Relaxed crystal structures

SmCrO4 (I41/amd), relaxed in r2SCAN:
{"group": "I4_1/amd", "origin": 2, "cell": {"a": 7.245, "c": 6.332}, "sites": [["Sm", "4a", 0, 0.75, 0.125], ["Cr", "4b", 0, 0.25, 0.375], ["O", "16h", 0, 0.0704, 0.2035]]}

PdCrO2 (R-3m), relaxed in r2SCAN:
{"group": "R-3m", "cell": {"a": 2.917, "c": 18.17}, "sites": [["Pd", "3a", 0, 0, 0], ["Cr", "3b", 0, 0, 0.5], ["O", "6c", 0, 0, 0.1106]]}
